Relaxed surfaces of ZnTi4N2 (R-3m)

Miller indices refer to the conventional cell with roughly a = 3.0 Å, c = 34.0 Å. A slab's termination, or an adsorbate's site, needn't be the most stable one. Unless it was free, the lattice is the bulk crystal's, which may come from another functional.

A (0001) slab (2 N, 4 Ti and 1 Zn atoms, net moment 0.9 μB), relaxed in RPBE with the first 2 atoms held:
7
Lattice="3.0288 0 0 -1.5144 2.623 0 0 0 24.0552" pbc="T T F"
N 1.514 0.874 10.739
Ti 0 0 11.917
Zn 0 0 7.412
Ti 0 1.749 9.586
Ti 0 1.749 14.407
N 1.514 0.874 15.572
Ti 0 0 16.721

A (0001) slab with O added as an adsorbate (8 N, 1 O, 16 Ti and 4 Zn atoms, net moment 0.8 μB), relaxed in RPBE with the first 16 atoms held:
29
Lattice="6.0575 0 0 -3.0288 5.246 0 0 0 24.0552" pbc="T T F"
Zn 0 0 6.162
Zn 3.029 0 6.162
Zn -1.514 2.623 6.162
Zn 1.514 2.623 6.162
Ti 0 1.749 8.336
Ti 3.029 1.749 8.336
Ti -1.514 4.372 8.336
Ti 1.514 4.372 8.336
N 1.514 0.874 9.489
N 4.543 0.874 9.489
N 0 3.497 9.489
N 3.029 3.497 9.489
Ti 0 0 10.667
Ti 3.029 0 10.667
Ti -1.514 2.623 10.667
Ti 1.514 2.623 10.667
Ti -1.511 4.373 13.137
Ti -0.018 1.738 13.158
Ti 3.053 1.738 13.158
Ti 1.518 4.398 13.158
N 1.517 0.868 14.3
N 4.546 0.876 14.348
N -0.004 3.503 14.3
N 3.039 3.503 14.299
Ti 1.517 2.625 15.378
Ti -1.512 2.689 15.539
Ti -2.97 5.215 15.539
Ti -0.054 5.215 15.54
O -1.511 4.373 16.611
